Relaxed crystal structures

Zr3HgO (Cmcm), relaxed in r2SCAN:
{"group": "Cmcm", "cell": {"a": 3.425, "b": 11.484, "c": 9.187}, "sites": [["Zr", "4c", 0, 0.0418, 0.25], ["Zr", "8f", 0, 0.3745, 0.0362], ["Hg", "4c", 0, 0.7549, 0.25], ["O", "4a", 0, 0, 0]]}

Ti3NiO (Cmcm), relaxed in r2SCAN:
{"group": "Cmcm", "cell": {"a": 3.043, "b": 10.212, "c": 8.111}, "sites": [["Ti", "4c", 0, 0.0562, 0.25], ["Ti", "8f", 0, 0.366, 0.0563], ["Ni", "4c", 0, 0.7511, 0.25], ["O", "4a", 0, 0, 0]]}

Ti3NiO (Cmcm), relaxed in PBEsol:
{"group": "Cmcm", "cell": {"a": 3.03, "b": 10.103, "c": 8.074}, "sites": [["Ti", "4c", 0, 0.0557, 0.25], ["Ti", "8f", 0, 0.3667, 0.055], ["Ni", "4c", 0, 0.7515, 0.25], ["O", "4a", 0, 0, 0]]}

Zr3NiO (Cmcm), relaxed in PBEsol:
{"group": "Cmcm", "cell": {"a": 3.313, "b": 10.809, "c": 8.719}, "sites": [["Zr", "4c", 0, 0.065, 0.25], ["Zr", "8f", 0, 0.3652, 0.0587], ["Ni", "4c", 0, 0.7553, 0.25], ["O", "4a", 0, 0, 0]]}
